Relaxed point defects in In2O3 (Ia-3)

Each is one defect in a periodic cell, named by the atoms that it adds and removes. Nearby atoms may have rearranged, and its site needn't be the most stable one. Unless it was free, the lattice is the bulk crystal's, which may come from another functional.

Ge in place of one In atom (GeIn31O48, charge +1), relaxed in r2SCAN:
80
Lattice="0 0 -10.1578 0 10.1578 0 10.1578 0 0" pbc="T T T"
In 7.648 2.162 -10.135
In 2.525 2.876 -10.128
O 8.871 8.909 -9.369
O 3.684 1.356 -9.203
O 6.527 3.733 -9.191
O 1.422 6.47 -9.198
O 9.367 1.283 -8.913
O 1.247 9.368 -8.876
O 0.956 3.685 -8.804
O 8.814 6.108 -8.75
O 6.052 6.529 -8.834
O 4.048 8.748 -8.817
O 6.469 0.962 -8.737
O 3.735 4.118 -8.727
In 5.097 2.553 -7.959
In 0.024 7.649 -7.999
In 7.994 10.131 -7.651
In 2.875 0.032 -7.634
In 2.2 5.098 -7.608
In 7.281 5.098 -7.626
In 0.03 2.526 -7.285
In 5.058 7.622 -7.285
O 1.355 0.958 -6.474
O 8.83 4.104 -6.532
O 3.733 6.059 -6.497
O 9.194 8.734 -6.472
O 6.423 9.188 -6.531
O 4.117 1.433 -6.424
O 6.058 3.663 -6.426
O 0.968 6.528 -6.427
O 8.747 1.342 -6.111
O 6.493 6.422 -6.062
O 3.627 8.831 -6.056
O 1.432 3.735 -6.043
In 5.077 0 -5.081
In 10.156 -0.001 -5.081
In 2.552 2.201 -5.062
In 7.622 2.875 -5.101
In 5.078 5.078 -5.082
In 10.156 5.079 -5.082
In 2.533 7.282 -5.061
In 7.603 7.956 -5.1
O 6.528 1.325 -4.106
O 3.662 3.735 -4.101
O 8.722 6.422 -4.121
O 1.408 8.814 -4.052
O 0.962 1.423 -3.69
O 9.187 3.629 -3.736
O 6.422 4.098 -3.666
O 4.098 6.494 -3.738
O 6.039 8.724 -3.738
O 8.8 9.2 -3.688
O 3.732 0.969 -3.631
O 1.325 6.053 -3.631
In 5.098 2.535 -2.878
In 10.124 7.632 -2.879
In 7.955 5.06 -2.556
In 2.16 0.024 -2.511
In 2.874 5.059 -2.538
In 7.281 10.125 -2.528
In 10.13 2.509 -2.165
In 5.059 7.604 -2.204
O 1.341 4.049 -1.413
O 6.421 6.04 -1.436
O 9.199 6.472 -1.359
O 3.688 9.196 -1.426
O 8.909 0.791 -1.286
O 6.108 1.41 -1.345
O 4.103 3.628 -1.329
O 0.791 8.872 -1.251
O 8.733 3.688 -0.965
O 3.628 6.424 -0.972
O 6.471 8.802 -0.96
O 1.282 1.248 -0.792
In 5.078 0 -0.002
In -0.001 5.079 -0.003
In 5.078 5.078 -0.003
In 7.631 7.282 -0.035
In 2.508 7.996 -0.028
Ge 10.156 10.156 -0.003

Ge in place of one In atom (GeIn31O48, charge +1), relaxed in HSE06:
80
Lattice="0 0 -10.1578 0 10.1578 0 10.1578 0 0" pbc="T T T"
In 7.646 2.159 -10.141
In 2.524 2.873 -10.129
O 8.874 8.911 -9.366
O 3.689 1.357 -9.201
O 6.522 3.728 -9.19
O 1.417 6.474 -9.195
O 9.362 1.284 -8.912
O 1.245 9.363 -8.877
O 0.958 3.69 -8.802
O 8.808 6.109 -8.755
O 6.054 6.522 -8.831
O 4.047 8.753 -8.812
O 6.473 0.965 -8.742
O 3.729 4.116 -8.733
In 5.094 2.554 -7.96
In 0.018 7.647 -8
In 2.872 0.031 -7.635
In 2.199 5.095 -7.606
In 7.28 5.095 -7.625
In 7.998 10.139 -7.65
In 0.031 2.525 -7.286
In 5.061 7.622 -7.284
O 1.357 0.959 -6.47
O 8.827 4.102 -6.525
O 3.733 6.06 -6.497
O 9.191 8.739 -6.476
O 6.428 9.186 -6.526
O 4.115 1.426 -6.43
O 6.059 3.663 -6.426
O 0.97 6.522 -6.432
O 8.752 1.348 -6.111
O 6.493 6.423 -6.063
O 3.633 8.828 -6.058
O 1.426 3.73 -6.044
In 5.078 -0.001 -5.082
In 10.157 -0.001 -5.082
In 2.553 2.2 -5.065
In 7.621 2.877 -5.098
In 5.078 5.078 -5.082
In 10.156 5.078 -5.082
In 2.534 7.281 -5.065
In 7.602 7.956 -5.098
O 6.522 1.329 -4.105
O 3.662 3.734 -4.1
O 8.729 6.427 -4.118
O 1.404 8.809 -4.051
O 0.964 1.418 -3.686
O 9.185 3.634 -3.73
O 6.422 4.097 -3.666
O 4.096 6.494 -3.737
O 6.041 8.73 -3.734
O 8.799 9.198 -3.692
O 3.727 0.971 -3.638
O 1.328 6.055 -3.638
In 5.094 2.535 -2.88
In 10.126 7.632 -2.876
In 7.956 5.062 -2.557
In 2.158 0.019 -2.513
In 2.876 5.062 -2.539
In 7.283 10.127 -2.528
In 10.138 2.51 -2.161
In 5.061 7.603 -2.204
O 6.108 1.405 -1.351
O 1.347 4.048 -1.407
O 6.426 6.042 -1.429
O 9.197 6.468 -1.36
O 3.683 9.192 -1.421
O 8.91 0.794 -1.286
O 4.101 3.635 -1.332
O 0.793 8.875 -1.249
O 8.738 3.684 -0.969
O 3.633 6.429 -0.974
O 6.467 8.8 -0.962
O 1.283 1.247 -0.797
Ge 0 0.002 -0.001
In 5.077 0 -0.003
In 5.077 5.078 -0.003
In 10.156 5.078 -0.002
In 7.631 7.284 -0.033
In 2.509 7.998 -0.022

Ge in place of one In atom (GeIn31O48, atomic moments summing to 0.7 μB), loosely relaxed in HSE06:
80
Lattice="0 0 -10.1578 0 10.1578 0 10.1578 0 0" pbc="T T T"
In 7.644 2.162 -10.146
In 2.527 2.873 -10.135
O 8.871 8.908 -9.366
O 3.685 1.353 -9.208
O 6.522 3.729 -9.195
O 1.421 6.468 -9.2
O 9.358 1.283 -8.92
O 1.246 9.357 -8.88
O 0.958 3.683 -8.811
O 8.81 6.106 -8.758
O 6.055 6.522 -8.837
O 4.049 8.748 -8.82
O 6.47 0.964 -8.746
O 3.733 4.114 -8.736
In 5.094 2.55 -7.966
In 0.02 7.642 -8.002
In 7.992 10.134 -7.653
In 2.875 0.029 -7.639
In 2.199 5.092 -7.614
In 7.28 5.093 -7.631
In 0.029 2.525 -7.292
In 5.061 7.619 -7.29
O 1.354 0.956 -6.48
O 8.827 4.1 -6.532
O 3.732 6.057 -6.502
O 9.191 8.735 -6.478
O 6.425 9.183 -6.531
O 4.115 1.427 -6.433
O 6.059 3.662 -6.432
O 0.971 6.52 -6.435
O 8.75 1.344 -6.117
O 1.429 3.731 -6.05
O 6.493 6.421 -6.069
O 3.632 8.825 -6.064
In 2.551 2.197 -5.071
In 7.621 2.874 -5.105
In -0.001 5.076 -5.087
In 5.078 5.076 -5.088
In 2.535 7.278 -5.069
In 7.604 7.955 -5.103
In 5.078 10.155 -5.088
In 10.156 10.155 -5.087
O 6.524 1.327 -4.111
O 3.663 3.731 -4.107
O 8.726 6.421 -4.125
O 1.407 8.808 -4.057
O 0.966 1.418 -3.695
O 9.185 3.633 -3.739
O 6.423 4.096 -3.673
O 4.098 6.491 -3.742
O 6.041 8.725 -3.743
O 8.801 9.196 -3.693
O 3.731 0.969 -3.644
O 1.329 6.052 -3.641
In 5.096 2.533 -2.886
In 10.126 7.628 -2.884
In 7.956 5.061 -2.561
In 2.164 0.018 -2.521
In 2.876 5.059 -2.544
In 7.282 10.125 -2.536
In 10.137 2.511 -2.172
In 5.063 7.603 -2.21
O 6.108 1.405 -1.356
O 1.346 4.047 -1.415
O 6.424 6.039 -1.438
O 9.199 6.471 -1.364
O 3.688 9.189 -1.429
O 8.91 0.798 -1.295
O 4.101 3.63 -1.338
O 0.799 8.87 -1.255
O 8.736 3.686 -0.975
O 3.635 6.424 -0.98
O 6.472 8.8 -0.967
O 1.286 1.245 -0.808
In -0.001 5.077 -0.008
In 5.079 5.076 -0.009
In 7.631 7.281 -0.04
In 2.513 7.991 -0.029
Ge 0 10.155 -0.008
In 5.078 10.156 -0.009

Cl in place of one O atom (ClIn32O47, charge +1), relaxed in r2SCAN:
80
Lattice="0 0 -10.1578 0 10.1578 0 10.1578 0 0" pbc="T T T"
In 2.541 2.884 -10.15
In 5.066 5.078 -10.152
In 7.571 2.186 -10.129
In 10.146 5.135 -10.111
In 7.603 7.276 -10.142
O 3.657 1.331 -9.22
O 6.484 3.739 -9.176
O 1.442 6.424 -9.178
O 8.743 8.817 -9.217
O 9.189 1.419 -8.831
O 0.954 3.649 -8.821
O 6.048 6.485 -8.81
O 4.128 8.71 -8.837
O 6.411 0.952 -8.745
O 3.729 4.098 -8.726
O 8.804 6.053 -8.705
O 1.344 9.179 -8.745
In 5.103 2.546 -7.997
In 0.008 7.593 -7.995
In 2.92 10.12 -7.663
In 7.932 10.134 -7.653
In 2.196 5.089 -7.622
In 7.28 5.058 -7.602
In -0.001 2.523 -7.282
In 5.08 7.595 -7.28
O 1.401 0.953 -6.535
O 4.213 1.357 -6.498
O 8.827 4.08 -6.466
O 3.744 6.03 -6.5
O 9.116 8.63 -6.496
O 6.413 9.165 -6.51
O 6.053 3.629 -6.408
O 0.968 6.511 -6.408
O 8.752 1.284 -6.075
O 1.444 3.74 -6.076
O 3.652 8.801 -6.057
O 6.508 6.401 -6.049
In 2.77 2.285 -5.309
In 0.004 9.95 -5.295
In 7.637 2.855 -5.057
In -0.001 5.075 -5.057
In 5.108 5.087 -5.07
In 2.555 7.258 -5.079
In 7.59 7.938 -5.076
In 5.093 10.118 -5.078
O 6.492 1.329 -4.113
O 3.677 3.753 -4.124
O 8.734 6.435 -4.107
O 1.438 8.849 -4.121
Cl 0.805 1.66 -3.863
O 3.691 0.984 -3.717
O 4.115 6.504 -3.733
O 6.055 8.724 -3.731
O 8.837 9.199 -3.706
O 9.153 3.708 -3.642
O 6.418 4.102 -3.645
O 1.342 6.061 -3.648
In 5.078 2.539 -2.882
In 10.15 7.628 -2.88
In 7.295 0.002 -2.557
In 2.878 5.083 -2.539
In 7.924 5.129 -2.536
In 2.275 10.099 -2.507
In 5.097 7.6 -2.194
In 10.026 2.699 -1.918
O 8.798 1 -1.401
O 6.041 1.419 -1.353
O 4.09 3.653 -1.35
O 1.326 4.166 -1.367
O 6.404 6.053 -1.409
O 0.994 8.737 -1.353
O 3.776 9.166 -1.423
O 9.183 6.532 -1.329
O 1.416 1.354 -1.018
O 3.651 6.414 -0.973
O 6.527 8.821 -0.984
O 8.625 3.835 -0.847
In 2.554 7.945 -0.001
In 0.004 10.15 -0.008
In 5.099 10.143 -0.011

Cl in place of one O atom (ClIn32O47, charge +1), relaxed in HSE06:
80
Lattice="0 0 -10.1578 0 10.1578 0 10.1578 0 0" pbc="T T T"
In 2.541 2.882 -10.151
In 5.068 5.079 -10.153
In 2.554 7.944 -10.152
In 7.575 2.183 -10.131
In 10.148 5.133 -10.113
In 7.606 7.278 -10.149
O 3.66 1.332 -9.214
O 6.483 3.735 -9.175
O 1.436 6.424 -9.173
O 8.745 8.815 -9.214
O 9.188 1.416 -8.829
O 0.956 3.652 -8.819
O 6.052 6.488 -8.812
O 4.124 8.719 -8.83
O 6.414 0.955 -8.748
O 3.726 4.099 -8.734
O 8.803 6.055 -8.711
O 1.343 9.175 -8.748
In 5.1 2.549 -7.998
In 0.007 7.593 -7.991
In 2.911 10.123 -7.66
In 7.936 10.137 -7.653
In 2.197 5.085 -7.619
In 7.278 5.061 -7.601
In 0.004 2.519 -7.284
In 5.079 7.596 -7.279
O 1.398 0.949 -6.523
O 4.207 1.365 -6.494
O 8.827 4.076 -6.468
O 3.743 6.035 -6.499
O 9.116 8.635 -6.493
O 6.419 9.165 -6.506
O 6.056 3.635 -6.415
O 0.969 6.504 -6.411
O 8.752 1.288 -6.078
O 1.443 3.735 -6.079
O 6.504 6.405 -6.051
O 3.658 8.802 -6.059
In 2.766 2.286 -5.304
In 10.152 9.952 -5.289
In 7.634 2.859 -5.061
In 0 5.073 -5.058
In 5.106 5.087 -5.074
In 2.554 7.26 -5.083
In 7.59 7.937 -5.071
In 5.092 10.12 -5.076
O 6.491 1.334 -4.111
O 3.682 3.751 -4.125
O 8.739 6.436 -4.107
O 1.432 8.848 -4.122
Cl 0.808 1.656 -3.86
O 3.69 0.985 -3.714
O 6.417 4.101 -3.651
O 1.347 6.061 -3.654
O 4.113 6.502 -3.734
O 6.055 8.728 -3.729
O 8.832 9.194 -3.702
O 9.153 3.704 -3.647
In 5.079 2.541 -2.883
In 10.15 7.625 -2.882
In 7.294 0.003 -2.554
In 2.881 5.084 -2.539
In 7.93 5.122 -2.541
In 2.277 10.093 -2.505
In 5.096 7.6 -2.195
In 10.026 2.7 -1.914
O 8.797 1.001 -1.4
O 6.041 1.418 -1.355
O 4.087 3.658 -1.354
O 1.33 4.164 -1.367
O 6.409 6.054 -1.411
O 0.998 8.736 -1.355
O 3.774 9.16 -1.417
O 9.182 6.524 -1.334
O 1.416 1.354 -1.022
O 3.655 6.417 -0.971
O 6.52 8.819 -0.985
O 8.633 3.829 -0.847
In 5.095 10.147 -0.011
In 0.006 10.152 -0.008

Cl in place of one O atom (ClIn32O47, atomic moments summing to 0.7 μB), loosely relaxed in HSE06:
80
Lattice="0 0 -10.1578 0 10.1578 0 10.1578 0 0" pbc="T T T"
In 2.541 2.885 -10.152
In 5.069 5.079 -10.153
In 2.555 7.945 -10.155
In 7.573 2.186 -10.128
In 10.148 5.135 -10.111
In 7.605 7.275 -10.146
O 3.658 1.334 -9.219
O 6.482 3.736 -9.175
O 1.438 6.427 -9.173
O 8.745 8.814 -9.215
O 9.186 1.415 -8.828
O 0.955 3.651 -8.819
O 6.05 6.487 -8.809
O 4.126 8.716 -8.832
O 6.414 0.955 -8.747
O 3.728 4.098 -8.732
O 8.804 6.055 -8.711
O 1.346 9.178 -8.745
In 5.101 2.547 -7.997
In 0.006 7.594 -7.993
In 2.918 10.123 -7.66
In 7.932 10.132 -7.653
In 2.197 5.087 -7.622
In 7.279 5.061 -7.604
In -0.001 2.522 -7.281
In 5.08 7.596 -7.278
O 1.4 0.952 -6.525
O 4.212 1.359 -6.497
O 8.823 4.077 -6.467
O 3.742 6.033 -6.499
O 9.111 8.63 -6.495
O 6.416 9.163 -6.504
O 6.054 3.636 -6.413
O 0.97 6.506 -6.412
O 8.753 1.285 -6.077
O 1.442 3.737 -6.078
O 6.504 6.402 -6.051
O 3.655 8.8 -6.058
In 2.774 2.288 -5.311
In 10.154 9.946 -5.295
In 7.632 2.855 -5.062
In 5.106 5.087 -5.073
In 10.156 5.074 -5.06
In 2.555 7.258 -5.08
In 7.589 7.936 -5.074
In 5.093 10.12 -5.078
O 6.491 1.331 -4.109
O 3.681 3.752 -4.122
O 8.736 6.435 -4.106
O 1.433 8.848 -4.121
Cl 0.807 1.66 -3.863
O 3.688 0.987 -3.717
O 6.42 4.1 -3.651
O 1.346 6.061 -3.653
O 4.115 6.502 -3.733
O 6.056 8.727 -3.729
O 8.834 9.194 -3.703
O 9.151 3.704 -3.645
In 5.079 2.541 -2.883
In 10.152 7.625 -2.88
In 7.295 0.002 -2.553
In 2.882 5.085 -2.539
In 7.925 5.126 -2.538
In 2.279 10.091 -2.504
In 5.097 7.601 -2.193
In 10.027 2.703 -1.918
O 8.798 1.005 -1.398
O 6.041 1.418 -1.354
O 4.089 3.656 -1.353
O 1.328 4.167 -1.367
O 6.407 6.054 -1.409
O 0.997 8.736 -1.352
O 3.776 9.162 -1.416
O 9.183 6.525 -1.333
O 1.413 1.356 -1.026
O 3.656 6.417 -0.972
O 6.523 8.818 -0.983
O 8.63 3.832 -0.851
In 0.004 10.149 -0.008
In 5.098 10.145 -0.009

Sn in place of one In atom (In31O48Sn, charge +1), loosely relaxed in r2SCAN:
80
Lattice="0 0 -10.1578 0 10.1578 0 10.1578 0 0" pbc="T T T"
O 6.503 3.74 -9.19
O 1.421 6.447 -9.182
O 8.766 8.818 -9.188
O 3.582 1.298 -9.136
O 9.187 1.421 -8.82
O 0.965 3.667 -8.819
O 6.034 6.515 -8.827
O 4.084 8.794 -8.77
O 6.406 0.973 -8.737
O 3.736 4.09 -8.736
O 8.808 6.05 -8.735
O 1.398 9.233 -8.686
In 5.089 2.551 -7.965
In 10.148 7.606 -7.951
Sn 2.903 0 -7.621
In 7.961 -0.001 -7.62
In 2.197 5.078 -7.621
In 7.272 5.079 -7.621
In 10.148 2.55 -7.29
In 5.089 7.606 -7.277
O 1.398 0.924 -6.556
O 4.085 1.363 -6.472
O 8.808 4.107 -6.507
O 3.736 6.067 -6.505
O 6.405 9.184 -6.506
O 6.033 3.642 -6.414
O 0.965 6.488 -6.422
O 9.186 8.735 -6.421
O 8.767 1.338 -6.054
O 1.421 3.709 -6.059
O 6.503 6.417 -6.052
O 3.582 8.859 -6.107
In 2.54 2.201 -5.067
In 7.625 2.879 -5.08
In 5.083 5.086 -5.073
In 10.152 5.069 -5.078
In 2.521 7.263 -5.078
In 7.622 7.953 -5.075
In 5.089 10.148 -5.069
In 10.155 10.144 -5.073
O 6.504 1.338 -4.12
O 3.658 3.738 -4.117
O 8.734 6.416 -4.111
O 1.43 8.813 -4.106
O 0.973 1.417 -3.758
O 3.742 0.964 -3.675
O 9.188 3.648 -3.742
O 6.422 4.109 -3.658
O 1.336 6.041 -3.655
O 4.101 6.516 -3.744
O 6.042 8.727 -3.741
O 8.815 9.182 -3.651
In 5.085 2.545 -2.888
In -0.001 7.613 -2.877
In 2.2 -0.001 -2.542
In 7.278 -0.001 -2.542
In 2.878 5.078 -2.542
In 7.963 5.078 -2.541
In 10.157 2.543 -2.207
In 5.084 7.612 -2.195
O 8.816 0.974 -1.432
O 1.335 4.115 -1.428
O 6.422 6.048 -1.427
O 3.741 9.193 -1.409
O 6.042 1.428 -1.343
O 4.101 3.641 -1.34
O 9.189 6.508 -1.341
O 0.972 8.739 -1.325
O 1.43 1.343 -0.977
O 8.735 3.74 -0.973
O 3.658 6.419 -0.967
O 6.505 8.818 -0.963
In 5.088 0.009 -0.015
In 10.156 0.012 -0.01
In 7.622 2.204 -0.009
In 2.521 2.895 -0.005
In 5.083 5.071 -0.011
In 10.152 5.087 -0.005
In 7.625 7.277 -0.003
In 2.54 7.955 -0.017

Sn in place of one In atom (In31O48Sn, charge +1), relaxed in HSE06:
80
Lattice="0 0 -10.1578 0 10.1578 0 10.1578 0 0" pbc="T T T"
In 2.544 2.896 -10.14
O 8.786 8.856 -9.269
O 3.669 1.352 -9.197
O 6.508 3.738 -9.188
O 1.416 6.451 -9.186
O 9.265 1.37 -8.859
O 0.962 3.67 -8.808
O 6.047 6.513 -8.823
O 4.078 8.746 -8.809
O 1.3 9.266 -8.79
O 6.45 0.974 -8.743
O 3.735 4.117 -8.732
O 8.806 6.079 -8.749
In 5.084 2.55 -7.961
In -0.001 7.609 -7.962
In 2.895 0.019 -7.614
In 2.198 5.085 -7.61
In 7.271 5.09 -7.619
In 7.959 10.157 -7.612
In 0.018 2.546 -7.264
In 5.066 7.615 -7.274
O 1.35 0.964 -6.49
O 8.819 4.11 -6.516
O 3.732 6.053 -6.498
O 9.182 8.741 -6.454
O 6.418 9.185 -6.512
O 4.116 1.428 -6.425
O 6.053 3.662 -6.427
O 0.971 6.509 -6.422
O 8.746 1.35 -6.081
O 6.494 6.424 -6.057
O 3.643 8.82 -6.051
O 1.427 3.735 -6.043
In 5.078 0 -5.081
In 10.157 -0.001 -5.081
In 2.549 2.2 -5.074
In 7.615 2.885 -5.093
In 5.077 5.078 -5.082
In 10.157 5.079 -5.082
In 2.54 7.272 -5.071
In 7.606 7.957 -5.088
O 6.512 1.337 -4.112
O 3.661 3.733 -4.107
O 8.728 6.422 -4.12
O 1.411 8.807 -4.082
O 3.737 0.972 -3.651
O 0.973 1.417 -3.708
O 9.184 3.649 -3.741
O 6.424 4.103 -3.665
O 4.102 6.495 -3.736
O 6.039 8.729 -3.738
O 8.805 9.194 -3.672
O 1.336 6.048 -3.647
In 5.089 2.542 -2.889
In 10.137 7.611 -2.899
In 2.196 0.001 -2.551
In 7.957 5.072 -2.553
In 2.884 5.067 -2.544
In 7.26 10.138 -2.549
In 10.156 2.549 -2.2
In 5.071 7.607 -2.203
O 8.855 0.891 -1.373
O 6.078 1.411 -1.354
O 1.349 4.079 -1.414
O 6.421 6.04 -1.431
O 9.193 6.488 -1.354
O 3.705 9.184 -1.419
O 4.109 3.644 -1.34
O 0.891 8.788 -1.304
O 8.739 3.707 -0.977
O 3.648 6.419 -0.975
O 6.487 8.806 -0.966
O 1.369 1.302 -0.894
In 5.078 0 -0.003
Sn 10.156 0.001 -0.002
In 7.608 2.197 -0.002
In 5.078 5.078 -0.002
In 10.156 5.078 -0.002
In 7.611 7.261 -0.022
In 2.548 7.959 -0.003

Sn in place of one In atom (In31O48Sn, atomic moments summing to 0.7 μB), relaxed in HSE06:
80
Lattice="0 0 -10.1578 0 10.1578 0 10.1578 0 0" pbc="T T T"
In 2.544 2.894 -10.142
O 8.785 8.855 -9.266
O 3.668 1.35 -9.196
O 6.507 3.739 -9.188
O 1.418 6.449 -9.186
O 9.262 1.372 -8.858
O 0.963 3.669 -8.809
O 6.047 6.513 -8.823
O 4.079 8.745 -8.81
O 1.3 9.263 -8.789
O 6.448 0.975 -8.741
O 3.735 4.116 -8.731
O 8.806 6.077 -8.748
In 5.084 2.55 -7.96
In 0 7.609 -7.961
In 2.892 0.018 -7.615
In 2.199 5.085 -7.61
In 7.272 5.089 -7.619
In 7.958 10.156 -7.612
In 0.017 2.545 -7.267
In 5.067 7.616 -7.276
O 1.349 0.964 -6.491
O 8.819 4.109 -6.516
O 3.733 6.053 -6.498
O 9.182 8.739 -6.451
O 6.417 9.185 -6.51
O 4.115 1.428 -6.424
O 6.053 3.662 -6.426
O 0.971 6.507 -6.421
O 8.745 1.349 -6.08
O 6.494 6.423 -6.057
O 3.643 8.82 -6.051
O 1.428 3.736 -6.043
In 5.078 0 -5.081
In 10.157 -0.001 -5.081
In 2.548 2.2 -5.075
In 7.616 2.884 -5.092
In 5.077 5.078 -5.082
In 10.156 5.079 -5.082
In 2.54 7.273 -5.071
In 7.606 7.957 -5.088
O 6.512 1.337 -4.112
O 3.661 3.734 -4.107
O 8.728 6.421 -4.12
O 1.412 8.807 -4.083
O 3.738 0.972 -3.652
O 0.974 1.418 -3.711
O 9.184 3.65 -3.742
O 6.423 4.103 -3.665
O 4.102 6.495 -3.737
O 6.039 8.729 -3.739
O 8.806 9.193 -3.672
O 1.336 6.049 -3.647
In 5.088 2.541 -2.887
In 10.138 7.612 -2.897
In 2.197 0.001 -2.551
In 7.956 5.072 -2.553
In 2.883 5.068 -2.544
In 7.263 10.139 -2.548
In 10.155 2.548 -2.201
In 5.071 7.607 -2.203
O 8.854 0.895 -1.375
O 6.076 1.412 -1.353
O 1.349 4.08 -1.415
O 6.42 6.04 -1.431
O 9.193 6.489 -1.353
O 3.708 9.183 -1.421
O 4.108 3.644 -1.34
O 0.894 8.786 -1.305
O 8.738 3.709 -0.978
O 3.649 6.417 -0.975
O 6.488 8.807 -0.967
O 1.371 1.302 -0.897
In 5.078 0 -0.003
Sn 10.156 0.001 -0.002
In 7.609 2.198 -0.001
In 5.078 5.078 -0.002
In 10.156 5.079 -0.002
In 7.611 7.263 -0.021
In 2.548 7.959 -0.004

Ti in place of one In atom (In31O48Ti, charge +1), relaxed in HSE06:
80
Lattice="0 0 -10.1578 0 10.1578 0 10.1578 0 0" pbc="T T T"
In 0.015 0.018 -10.154
In 2.555 7.973 -10.155
In 2.524 2.868 -10.14
In 5.078 10.149 -10.144
O 6.491 3.727 -9.179
O 1.423 6.468 -9.175
O 8.784 8.817 -9.184
O 3.517 1.219 -9.033
O 9.184 1.422 -8.818
O 0.968 3.678 -8.816
O 6.037 6.508 -8.83
O 4.055 8.805 -8.757
O 6.401 0.973 -8.734
O 3.732 4.062 -8.733
O 8.811 6.055 -8.736
O 1.447 9.292 -8.635
In 0.004 7.619 -7.951
In 5.077 2.533 -7.939
Ti 2.859 0 -7.622
In 7.967 -0.001 -7.621
In 2.2 5.078 -7.62
In 7.272 5.078 -7.62
In 0.006 2.537 -7.291
In 5.078 7.623 -7.302
O 1.448 0.864 -6.605
O 4.055 1.349 -6.485
O 8.811 4.1 -6.506
O 3.733 6.095 -6.509
O 6.401 9.183 -6.506
O 6.036 3.648 -6.411
O 0.969 6.479 -6.426
O 9.184 8.735 -6.423
O 3.515 8.937 -6.21
O 8.784 1.34 -6.058
O 1.422 3.689 -6.066
O 6.492 6.428 -6.062
In 5.079 0.007 -5.097
In 2.555 2.184 -5.088
In 7.628 2.882 -5.079
In 5.083 5.092 -5.073
In 10.156 5.067 -5.078
In 2.525 7.288 -5.101
In 7.616 7.954 -5.073
In 0.014 10.139 -5.087
O 6.505 1.343 -4.121
O 3.66 3.736 -4.116
O 8.737 6.418 -4.111
O 1.435 8.81 -4.101
O 0.983 1.411 -3.771
O 4.094 6.526 -3.754
O 3.743 0.961 -3.682
O 9.192 3.651 -3.739
O 6.423 4.109 -3.657
O 1.343 6.048 -3.667
O 6.03 8.742 -3.749
O 8.817 9.182 -3.658
In 5.084 2.543 -2.887
In 0.003 7.615 -2.876
In 2.207 -0.001 -2.542
In 7.274 -0.001 -2.541
In 2.878 5.078 -2.542
In 7.965 5.078 -2.542
In 0.003 2.541 -2.207
In 5.085 7.613 -2.197
O 8.818 0.975 -1.425
O 1.343 4.108 -1.417
O 6.424 6.047 -1.426
O 3.744 9.196 -1.403
O 6.029 1.414 -1.334
O 4.093 3.63 -1.33
O 9.192 6.506 -1.345
O 0.983 8.745 -1.313
O 1.435 1.346 -0.983
O 8.736 3.738 -0.973
O 3.661 6.42 -0.968
O 6.504 8.813 -0.962
In 7.616 2.202 -0.011
In 5.083 5.064 -0.011
In 10.156 5.09 -0.006
In 7.629 7.275 -0.004

Ti in place of one In atom (In31O48Ti, atomic moments summing to 0.7 μB), loosely relaxed in HSE06:
80
Lattice="0 0 -10.1578 0 10.1578 0 10.1578 0 0" pbc="T T T"
In 2.522 2.874 -10.144
In 5.078 10.151 -10.145
O 6.492 3.727 -9.179
O 1.423 6.47 -9.174
O 8.788 8.817 -9.184
O 3.512 1.221 -9.035
O 9.185 1.419 -8.818
O 0.968 3.676 -8.816
O 6.036 6.51 -8.832
O 4.051 8.809 -8.755
O 6.401 0.974 -8.734
O 3.733 4.062 -8.732
O 8.811 6.054 -8.736
O 1.447 9.296 -8.632
In 5.079 2.533 -7.939
In 0.002 7.615 -7.948
In 7.964 -0.001 -7.62
In 2.2 5.078 -7.621
In 7.272 5.078 -7.621
Ti 2.866 10.157 -7.621
In 0.001 2.542 -7.294
In 5.079 7.624 -7.303
O 1.446 0.864 -6.609
O 4.051 1.35 -6.487
O 8.811 4.102 -6.506
O 3.734 6.095 -6.509
O 6.4 9.183 -6.507
O 6.035 3.647 -6.409
O 0.968 6.478 -6.425
O 9.185 8.736 -6.424
O 3.51 8.935 -6.209
O 8.788 1.339 -6.056
O 1.424 3.686 -6.066
O 6.493 6.428 -6.064
In 5.077 0.005 -5.097
In 2.558 2.186 -5.083
In 7.631 2.882 -5.08
In 5.085 5.095 -5.073
In 10.157 5.067 -5.079
In 2.522 7.284 -5.098
In 7.615 7.955 -5.073
In 0.012 10.136 -5.083
O 6.504 1.343 -4.124
O 3.663 3.737 -4.117
O 8.737 6.419 -4.112
O 1.436 8.811 -4.101
O 0.984 1.412 -3.772
O 4.093 6.526 -3.752
O 3.745 0.96 -3.681
O 9.193 3.652 -3.739
O 6.426 4.109 -3.659
O 1.34 6.047 -3.664
O 6.028 8.74 -3.749
O 8.816 9.18 -3.655
In 5.086 2.543 -2.888
In 0.003 7.615 -2.875
In 2.208 -0.001 -2.542
In 2.876 5.078 -2.542
In 7.966 5.078 -2.542
In 7.271 10.157 -2.542
In 0.003 2.542 -2.208
In 5.086 7.612 -2.196
O 8.816 0.977 -1.428
O 1.34 4.11 -1.419
O 6.426 6.046 -1.425
O 3.745 9.196 -1.404
O 6.028 1.415 -1.335
O 4.093 3.629 -1.332
O 9.194 6.505 -1.344
O 0.985 8.745 -1.311
O 1.437 1.345 -0.983
O 8.737 3.737 -0.973
O 3.664 6.418 -0.967
O 6.503 8.813 -0.959
In 0.011 0.02 -0.001
In 7.615 2.201 -0.01
In 5.085 5.061 -0.011
In 10.156 5.089 -0.005
In 7.631 7.275 -0.003
In 2.559 7.969 0.001
